Relaxed structures from a DFT study of one W atom on free-standing pristine monolayer 1H-WSe2, at 4% biaxial tension

They can include metastable forms and reference structures, such as a clean host or a free molecule. Learned potentials proposed many of the starting structures, and made any amorphous part.

A slab (Se54W28, net moment 4 μB), relaxed in r2SCAN+rVV10:
82
Lattice="15.4402 8.9144 0 -15.4402 8.9144 0 0 0 17" pbc="T T F"
Se -1.714 0.989 6.002
Se 1.712 0.989 6.002
Se -0.001 3.946 5.983
Se -6.87 3.966 5.957
Se -3.436 3.972 5.956
Se 3.434 3.972 5.956
Se 6.868 3.966 5.956
Se -12.024 6.941 5.984
Se -8.587 6.937 5.962
Se -5.152 6.937 5.955
Se -1.716 6.925 5.962
Se 1.714 6.925 5.962
Se 5.149 6.936 5.954
Se 8.584 6.937 5.962
Se 12.022 6.941 5.983
Se -10.284 9.903 5.956
Se -6.859 9.907 5.955
Se -3.433 9.9 5.955
Se -0.001 9.897 5.957
Se 3.431 9.9 5.955
Se 6.856 9.906 5.955
Se 10.282 9.903 5.956
Se -5.14 12.881 5.962
Se -1.723 12.868 5.957
Se 1.721 12.868 5.957
Se 5.138 12.881 5.962
Se -0.001 15.851 6.002
W -3.463 1.999 7.569
W -0.001 1.986 7.626
W 3.461 1.998 7.569
W -8.583 4.955 7.581
W -5.154 4.96 7.577
W -1.72 4.95 7.591
W 1.718 4.95 7.591
W 5.152 4.959 7.577
W 8.581 4.955 7.58
W -13.721 7.921 7.626
W -10.295 7.928 7.591
W -6.864 7.927 7.578
W -3.435 7.922 7.578
W -0.001 7.919 7.581
W 3.432 7.921 7.578
W 6.862 7.927 7.578
W 10.293 7.928 7.591
W 13.719 7.921 7.626
W -8.57 10.897 7.577
W -5.145 10.895 7.578
W -1.719 10.886 7.577
W 1.717 10.886 7.578
W 5.143 10.895 7.578
W 8.568 10.897 7.577
W -0.001 13.832 7.57
W -3.429 13.865 7.591
W 3.427 13.865 7.592
Se -6.869 3.965 9.198
Se -3.448 3.97 9.204
Se -0.001 3.978 9.228
Se 3.446 3.97 9.204
Se 6.866 3.965 9.198
Se -11.996 6.925 9.228
Se -8.576 6.935 9.204
Se -5.151 6.937 9.2
Se -1.72 6.936 9.204
Se 1.717 6.935 9.204
Se 5.149 6.936 9.2
Se 8.574 6.935 9.204
Se 11.994 6.925 9.228
Se -10.279 9.914 9.204
Se -6.859 9.906 9.2
Se -3.433 9.9 9.2
Se -0.001 9.899 9.199
Se 3.431 9.9 9.2
Se 6.857 9.906 9.2
Se 10.277 9.914 9.204
Se -5.148 12.873 9.204
Se -1.716 12.859 9.204
Se 1.714 12.859 9.205
Se 5.146 12.873 9.204
Se -1.739 1.003 9.256
Se 1.737 1.003 9.256
Se -0.001 15.823 9.257
W -0.003 0.001 11.045

A slab (Se54W28, net moment 4 μB), relaxed in r2SCAN+rVV10:
82
Lattice="15.4402 8.9144 0 -15.4402 8.9144 0 0 0 17" pbc="T T F"
Se -6.866 3.964 6.108
Se -3.438 3.965 6.123
Se 3.436 3.965 6.123
Se 6.864 3.964 6.107
Se -8.584 6.936 6.109
Se -5.151 6.935 6.108
Se -1.721 6.931 6.116
Se 1.718 6.931 6.116
Se 5.148 6.935 6.108
Se 8.582 6.936 6.108
Se -10.294 9.909 6.116
Se -6.863 9.905 6.102
Se -3.433 9.905 6.102
Se -0.001 9.899 6.109
Se 3.43 9.905 6.103
Se 6.86 9.905 6.102
Se 10.292 9.909 6.116
Se -5.148 12.876 6.102
Se -1.716 12.873 6.108
Se 1.714 12.873 6.108
Se 5.146 12.876 6.103
Se -3.429 15.845 6.116
Se -0.001 15.841 6.123
Se 3.427 15.845 6.117
Se -1.695 1.003 6.201
Se 1.693 1.003 6.201
Se -0.001 3.937 6.201
W -5.158 4.958 7.735
W 5.156 4.958 7.734
W 8.58 4.952 7.726
W -10.294 7.923 7.736
W -6.865 7.927 7.726
W -3.438 7.933 7.73
W -0.001 7.925 7.736
W 3.436 7.932 7.73
W 6.863 7.927 7.726
W 10.292 7.923 7.736
W -8.568 10.896 7.73
W -5.148 10.895 7.723
W -1.719 10.893 7.727
W 1.716 10.893 7.727
W 5.146 10.895 7.724
W 8.566 10.896 7.73
W -3.437 13.857 7.73
W -0.001 13.855 7.735
W 3.434 13.857 7.73
W 6.858 13.866 7.727
W -1.751 4.975 7.755
W 1.749 4.976 7.755
W -11.973 10.914 7.755
W 11.97 10.914 7.755
W -1.72 16.797 7.755
W 1.717 16.797 7.756
W -0.001 1.981 7.861
Se -8.576 6.932 9.35
Se 8.574 6.932 9.349
Se -6.856 9.905 9.349
Se -3.436 9.911 9.349
Se -0.001 9.908 9.35
Se 3.434 9.911 9.349
Se 6.854 9.905 9.349
Se -5.151 12.87 9.349
Se 5.149 12.87 9.349
Se -3.46 3.978 9.377
Se 3.458 3.978 9.376
Se -0.001 4.079 9.431
Se -5.156 6.942 9.351
Se 5.154 6.942 9.351
Se -1.73 6.964 9.364
Se 1.728 6.964 9.364
Se -13.624 9.847 9.431
Se 13.622 9.846 9.43
Se -10.261 9.901 9.363
Se 10.259 9.901 9.363
Se -8.567 12.879 9.351
Se -1.72 12.865 9.352
Se 1.718 12.865 9.352
Se 8.565 12.879 9.351
Se -3.452 15.821 9.363
Se -0.001 15.815 9.377
Se 3.45 15.821 9.364
W -0.001 1.981 10.898

A slab (Se54W28, net moment 4 μB), relaxed in r2SCAN+rVV10:
82
Lattice="15.4402 8.9144 0 -15.4402 8.9144 0 0 0 17" pbc="T T F"
Se -3.444 3.936 5.953
Se 0 3.937 5.995
Se 3.429 3.937 5.997
Se -8.585 6.913 5.96
Se -5.154 6.913 5.955
Se -1.721 6.92 5.953
Se 1.715 6.895 5.979
Se 5.15 6.92 5.954
Se 8.583 6.913 5.955
Se -13.726 9.882 5.996
Se -10.307 9.888 5.979
Se -6.87 9.884 5.96
Se -3.436 9.884 5.953
Se -0.001 9.873 5.96
Se 3.43 9.873 5.96
Se 6.865 9.884 5.954
Se 10.299 9.884 5.96
Se 13.736 9.888 5.979
Se -1.718 12.847 5.953
Se 1.714 12.845 5.955
Se 5.147 12.847 5.953
Se -8.568 12.851 5.954
Se -5.143 12.854 5.953
Se 8.572 12.853 5.953
Se -3.426 15.828 5.96
Se -0.008 15.815 5.954
Se 3.437 15.815 5.953
W -0.006 1.954 7.619
W -5.157 4.93 7.575
W -1.747 4.946 7.565
W 1.714 4.934 7.62
W 5.176 4.946 7.567
W -10.298 7.898 7.588
W -6.867 7.902 7.579
W -3.438 7.907 7.575
W -0.005 7.898 7.588
W 3.433 7.898 7.589
W 6.867 7.906 7.576
W 10.296 7.902 7.579
W -12.005 10.868 7.619
W -8.579 10.875 7.588
W -5.148 10.874 7.577
W -1.719 10.869 7.577
W 1.714 10.867 7.579
W 5.148 10.869 7.577
W 8.577 10.874 7.577
W 12.008 10.875 7.588
W -6.855 13.844 7.576
W -3.429 13.842 7.577
W -0.004 13.834 7.576
W 3.433 13.834 7.576
W 6.858 13.842 7.577
W -1.714 16.812 7.588
W 1.715 16.779 7.566
Se -3.446 3.947 9.201
Se -0.021 3.949 9.25
Se 3.449 3.949 9.25
Se -8.578 6.906 9.202
Se -5.152 6.912 9.196
Se -1.731 6.917 9.202
Se 1.714 6.924 9.223
Se 5.16 6.917 9.202
Se 8.582 6.912 9.197
Se -13.726 9.858 9.25
Se -10.282 9.873 9.223
Se -6.86 9.882 9.202
Se -3.436 9.884 9.199
Se -0.004 9.882 9.202
Se 3.433 9.883 9.202
Se 6.865 9.884 9.199
Se 10.29 9.882 9.202
Se 13.711 9.873 9.223
Se -1.718 12.847 9.199
Se 1.714 12.847 9.197
Se 5.147 12.848 9.199
Se -8.564 12.861 9.202
Se -5.143 12.853 9.199
Se 8.572 12.854 9.199
Se -3.433 15.821 9.202
Se -0.001 15.807 9.202
Se 3.43 15.807 9.202
W 1.716 2.947 11.047

A slab (Se54W28, net moment 2 μB), relaxed in r2SCAN+rVV10:
82
Lattice="15.4402 8.9144 0 -15.4402 8.9144 0 0 0 17" pbc="T T F"
Se 1.698 1.277 6.833
Se -0.016 4.203 6.795
Se 3.412 4.202 6.795
Se -8.405 6.779 6.789
Se -3.639 15.693 6.789
Se -3.398 3.911 6.88
Se -5.118 6.886 6.878
Se 8.514 6.885 6.878
Se -1.747 6.989 6.876
Se 5.143 6.988 6.876
Se 1.698 7.064 6.87
Se -10.436 9.81 6.936
Se -6.942 9.845 6.879
Se 10.338 9.845 6.879
Se 13.831 9.81 6.936
Se -3.502 9.885 6.865
Se -0.046 9.944 6.882
Se 3.442 9.944 6.882
Se 6.898 9.885 6.864
Se -8.645 12.825 6.88
Se -5.253 12.79 6.876
Se -1.809 12.823 6.876
Se 5.205 12.823 6.876
Se 8.649 12.79 6.876
Se 1.698 12.858 6.872
Se -0.156 15.747 6.888
Se 3.552 15.747 6.888
W 0.017 2.4 8.5
W 3.379 2.399 8.5
W -5.101 4.896 8.5
W -1.725 5.01 8.5
W 5.122 5.01 8.5
W 1.698 5.106 8.5
W -9.998 7.621 8.5
W -6.846 7.848 8.5
W 10.242 7.848 8.5
W -3.457 7.933 8.5
W 6.853 7.932 8.5
W -0.032 7.985 8.5
W 3.428 7.984 8.5
W -12.37 8.724 8.5
W -8.653 10.839 8.5
W -5.227 10.825 8.5
W 8.623 10.825 8.5
W 12.049 10.839 8.5
W -1.808 10.871 8.5
W 1.698 10.912 8.5
W 5.204 10.871 8.5
W -0.059 13.745 8.5
W 3.455 13.744 8.5
W -6.943 13.81 8.5
W -3.563 13.795 8.5
W 6.959 13.795 8.5
W -2.046 16.535 8.5
W 0.325 17.639 8.5
Se -3.398 3.911 10.12
Se -5.118 6.886 10.122
Se 8.514 6.885 10.122
Se -1.747 6.988 10.124
Se 5.143 6.988 10.124
Se 1.698 7.063 10.13
Se -10.436 9.81 10.063
Se -6.942 9.845 10.121
Se 10.338 9.845 10.121
Se 13.831 9.81 10.063
Se -3.502 9.885 10.136
Se -0.046 9.944 10.118
Se 3.442 9.944 10.118
Se 6.898 9.885 10.135
Se -8.646 12.825 10.12
Se -5.253 12.79 10.125
Se -1.809 12.823 10.124
Se 5.205 12.823 10.124
Se 8.649 12.79 10.125
Se 1.698 12.858 10.128
Se -0.156 15.747 10.111
Se 3.552 15.747 10.111
Se 1.698 1.276 10.166
Se -0.015 4.202 10.205
Se 3.412 4.202 10.205
Se -8.406 6.779 10.211
Se -3.638 15.693 10.211

A slab (Se54W28), relaxed in r2SCAN+rVV10:
82
Lattice="15.4402 8.9144 0 -15.4402 8.9144 0 0 0 17" pbc="T T F"
Se -11.773 6.827 6.789
Se -1.67 7.156 6.789
Se 13.483 9.742 6.834
Se 10.093 9.763 6.795
Se -3.633 15.709 6.795
Se -6.786 3.925 6.88
Se -3.28 3.882 6.936
Se 3.454 3.952 6.872
Se 0.025 4.112 6.889
Se 8.472 6.849 6.87
Se -8.452 6.88 6.876
Se -5.057 6.89 6.879
Se 5.106 6.918 6.882
Se 1.731 7.006 6.876
Se -13.561 9.816 6.889
Se -10.202 9.847 6.876
Se -6.811 9.849 6.865
Se -3.406 9.949 6.878
Se 3.429 9.941 6.865
Se 6.815 9.87 6.876
Se 0.037 10.005 6.876
Se -8.591 12.813 6.882
Se -5.181 12.817 6.876
Se 5.218 12.841 6.878
Se -1.689 12.926 6.88
Se 1.744 12.94 6.879
Se 0.027 15.983 6.937
W 0 0.373 8.5
W -1.373 2.75 8.5
W -8.491 4.907 8.5
W -5.062 4.911 8.5
W 5.139 4.924 8.5
W 1.808 5.03 8.5
W -1.602 5.356 8.5
W 13.352 7.725 8.5
W -13.298 7.785 8.5
W -10.168 7.841 8.5
W 10.167 7.827 8.5
W -6.763 7.885 8.5
W 6.809 7.887 8.5
W -3.375 7.972 8.5
W 0.012 8.039 8.5
W 3.422 7.981 8.5
W 11.67 10.636 8.5
W -8.513 10.823 8.5
W 8.538 10.84 8.5
W -11.875 10.901 8.5
W -5.143 10.864 8.5
W 5.142 10.879 8.5
W -1.691 10.959 8.5
W 1.752 10.966 8.5
W -6.901 13.804 8.5
W -3.478 13.825 8.5
W 0.027 13.926 8.5
W 3.521 13.856 8.5
Se -6.786 3.925 10.12
Se -3.28 3.882 10.063
Se 3.454 3.952 10.128
Se 0.025 4.113 10.111
Se 8.472 6.849 10.131
Se -8.452 6.88 10.125
Se -5.057 6.89 10.121
Se 5.106 6.918 10.118
Se 1.731 7.006 10.124
Se -13.562 9.816 10.112
Se -10.202 9.847 10.124
Se -6.811 9.849 10.136
Se -3.406 9.949 10.122
Se 3.429 9.941 10.136
Se 6.815 9.87 10.124
Se 0.037 10.005 10.125
Se -8.591 12.813 10.118
Se -5.181 12.817 10.125
Se 5.218 12.841 10.122
Se -1.689 12.926 10.12
Se 1.744 12.94 10.121
Se 0.027 15.984 10.063
Se -11.773 6.827 10.211
Se -1.669 7.156 10.211
Se 13.484 9.742 10.166
Se 10.093 9.763 10.205
Se -3.633 15.71 10.205

A slab (Se54W28, net moment 2 μB), relaxed in r2SCAN+rVV10:
82
Lattice="15.4402 8.9144 0 -15.4402 8.9144 0 0 0 17" pbc="T T F"
Se -0.001 15.462 6.494
Se -3.567 15.722 6.638
Se 3.565 15.722 6.638
Se -0.001 9.873 6.741
Se -1.769 12.733 6.708
Se 1.767 12.733 6.708
Se -5.247 12.798 6.728
Se 5.245 12.798 6.728
Se -6.808 3.93 6.825
Se 6.806 3.93 6.825
Se -8.6 6.922 6.812
Se -5.188 6.927 6.797
Se 5.186 6.927 6.797
Se 8.598 6.922 6.812
Se -1.755 7.006 6.816
Se 1.752 7.006 6.816
Se -6.966 9.878 6.799
Se -3.512 9.879 6.754
Se 3.51 9.879 6.754
Se 6.963 9.878 6.799
Se -3.388 3.979 6.92
Se 3.386 3.979 6.92
Se -0.001 4.201 6.858
Se -10.448 9.931 6.893
Se 10.446 9.931 6.893
Se -1.589 0.932 7.241
Se 1.587 0.932 7.241
W -1.666 16.272 8.231
W 1.664 16.272 8.231
W -3.503 13.747 8.319
W -0.001 13.708 8.31
W 3.501 13.747 8.319
W -10.353 7.88 8.423
W -6.897 7.913 8.425
W 6.895 7.913 8.425
W 10.351 7.88 8.423
W -3.501 7.966 8.414
W -0.001 7.988 8.417
W 3.499 7.966 8.414
W -1.75 10.823 8.359
W 1.748 10.823 8.359
W -5.219 10.869 8.388
W 5.217 10.869 8.388
W -6.876 13.825 8.407
W 6.874 13.825 8.407
W -5.153 4.995 8.461
W 5.15 4.995 8.461
W -1.724 5.128 8.514
W 1.721 5.128 8.514
W -8.651 10.862 8.456
W 8.648 10.862 8.456
W -3.413 2.087 8.64
W 3.41 2.087 8.64
W -0.001 2.61 8.767
W -0.001 0.123 9.161
Se -1.756 12.783 9.945
Se 1.753 12.783 9.945
Se -8.615 6.898 10.028
Se 8.612 6.898 10.028
Se -6.91 9.887 10.047
Se -3.49 9.927 10.015
Se -0.001 9.94 10.012
Se 3.488 9.927 10.015
Se 6.907 9.887 10.047
Se -5.176 12.825 10.011
Se 5.174 12.825 10.011
Se -3.404 15.688 9.968
Se 3.401 15.688 9.968
Se -5.194 6.976 10.065
Se 5.192 6.976 10.065
Se -1.77 7.121 10.072
Se 1.768 7.121 10.072
Se -10.334 9.853 10.121
Se 10.332 9.853 10.121
Se -8.58 12.864 10.056
Se 8.578 12.864 10.056
Se -0.001 15.596 10.114
Se -3.47 4.132 10.151
Se 3.468 4.132 10.151
Se -0.001 4.5 10.306
Se -1.652 1.537 10.507
Se 1.65 1.537 10.507

A slab (Se54W28, net moment 4 μB), relaxed in r2SCAN+rVV10:
82
Lattice="15.4402 8.9144 0 -15.4402 8.9144 0 0 0 17" pbc="T T F"
Se -1.732 1.002 6.123
Se -6.878 3.974 6.108
Se -3.445 3.972 6.107
Se -0.014 3.968 6.116
Se 3.424 3.968 6.116
Se 6.854 3.972 6.107
Se -8.589 6.946 6.116
Se -5.157 6.942 6.101
Se -1.727 6.942 6.101
Se 1.705 6.936 6.108
Se 5.136 6.942 6.101
Se 8.566 6.942 6.101
Se 11.998 6.946 6.116
Se -10.299 9.917 6.123
Se -6.871 9.915 6.107
Se -3.442 9.913 6.101
Se -0.01 9.911 6.107
Se 3.42 9.911 6.107
Se 6.852 9.913 6.101
Se 10.28 9.915 6.107
Se -5.152 12.888 6.108
Se -1.723 12.883 6.116
Se 1.705 12.879 6.123
Se 5.132 12.883 6.116
Se -12.041 6.955 6.202
Se -13.735 9.889 6.202
Se 0.011 15.869 6.202
W -3.452 1.996 7.734
W -8.588 4.96 7.736
W -5.159 4.964 7.725
W -1.733 4.97 7.729
W 1.705 4.962 7.735
W 5.142 4.97 7.729
W 8.568 4.964 7.725
W -6.863 7.934 7.729
W -3.442 7.933 7.722
W -0.013 7.93 7.725
W 3.422 7.93 7.725
W 6.852 7.932 7.722
W 10.272 7.933 7.729
W -8.578 10.91 7.734
W -5.155 10.904 7.725
W -1.731 10.895 7.729
W 1.705 10.892 7.734
W 5.14 10.894 7.729
W 8.564 10.904 7.725
W -3.443 13.875 7.735
W -0.045 2.013 7.756
W 3.455 2.013 7.756
W -10.267 7.951 7.756
W 13.677 7.951 7.756
W -0.014 13.834 7.756
W 3.423 13.834 7.756
W -13.735 7.932 7.861
Se -6.87 3.969 9.349
Se -5.15 6.942 9.348
Se -1.73 6.948 9.348
Se 1.705 6.946 9.348
Se 5.14 6.948 9.348
Se 8.56 6.942 9.348
Se -3.445 9.907 9.348
Se 6.855 9.907 9.348
Se -5.161 12.883 9.348
Se -1.755 1.016 9.377
Se 1.705 1.116 9.432
Se -3.45 3.98 9.351
Se -0.024 4.002 9.363
Se 3.434 4.002 9.363
Se 6.86 3.98 9.351
Se -11.918 6.883 9.432
Se -8.555 6.938 9.363
Se 11.965 6.938 9.363
Se -10.276 9.93 9.377
Se -6.861 9.916 9.351
Se -0.015 9.902 9.35
Se 3.424 9.902 9.351
Se 10.271 9.916 9.351
Se -1.747 12.858 9.363
Se 1.705 12.852 9.377
Se 5.156 12.858 9.363
Se -0.112 15.798 9.432
W -13.736 7.933 10.899

A slab (Se54W28, net moment 2 μB), relaxed in r2SCAN+rVV10:
82
Lattice="15.4402 8.9144 0 -15.4402 8.9144 0 0 0 17" pbc="T T F"
Se 3.372 4.215 6.79
Se -11.78 6.801 6.832
Se -8.39 6.822 6.795
Se -1.965 12.799 6.788
Se 5.337 12.768 6.795
Se -1.751 1.011 6.872
Se 1.678 1.172 6.888
Se -6.769 3.908 6.87
Se 6.76 3.949 6.88
Se -3.403 3.978 6.883
Se -0.028 4.066 6.877
Se -5.112 6.928 6.877
Se 8.514 6.908 6.865
Se 11.905 6.905 6.876
Se -1.726 7 6.866
Se 5.109 7.008 6.879
Se 1.666 7.064 6.876
Se -10.457 9.855 6.937
Se -6.952 9.898 6.881
Se -3.516 9.899 6.879
Se 6.884 9.876 6.876
Se 10.294 9.872 6.883
Se -0.041 9.998 6.879
Se 3.392 9.984 6.88
Se -5.286 12.853 6.876
Se 1.677 13.042 6.935
Se -0.176 15.789 6.886
W -3.436 1.983 8.501
W -0.105 2.089 8.5
W 3.304 2.415 8.501
W -8.464 4.886 8.5
W -5.106 4.946 8.501
W 8.466 4.944 8.501
W -1.719 5.04 8.502
W 5.078 5.03 8.501
W 1.691 5.098 8.501
W -9.968 7.696 8.5
W -6.836 7.899 8.501
W -3.439 7.938 8.501
W 6.846 7.923 8.501
W 10.216 7.882 8.5
W -0.049 8.025 8.501
W 3.394 8.017 8.501
W 13.579 7.96 8.499
W -12.365 8.723 8.499
W -8.676 10.885 8.501
W -5.247 10.88 8.501
W -1.818 10.915 8.5
W 5.181 10.884 8.5
W 8.603 10.863 8.501
W 1.675 10.984 8.499
W 3.791 13.698 8.498
W -3.57 13.814 8.499
W -0.439 13.759 8.498
W 1.702 15.26 8.498
Se -1.751 1.01 10.128
Se 1.677 1.17 10.111
Se -6.77 3.908 10.131
Se 6.76 3.949 10.122
Se -3.403 3.977 10.119
Se -0.028 4.065 10.125
Se -5.112 6.929 10.126
Se 8.515 6.908 10.136
Se 11.906 6.905 10.123
Se -1.726 7 10.137
Se 5.109 7.008 10.123
Se 1.666 7.064 10.126
Se -10.458 9.855 10.064
Se -6.952 9.898 10.121
Se -3.515 9.9 10.123
Se 6.883 9.876 10.125
Se 10.294 9.871 10.118
Se -0.04 10 10.121
Se 3.392 9.985 10.12
Se -5.285 12.853 10.125
Se 1.676 13.042 10.061
Se -0.176 15.789 10.11
Se 3.372 4.214 10.213
Se -11.781 6.801 10.165
Se -8.391 6.822 10.206
Se -1.964 12.801 10.21
Se 5.335 12.768 10.204
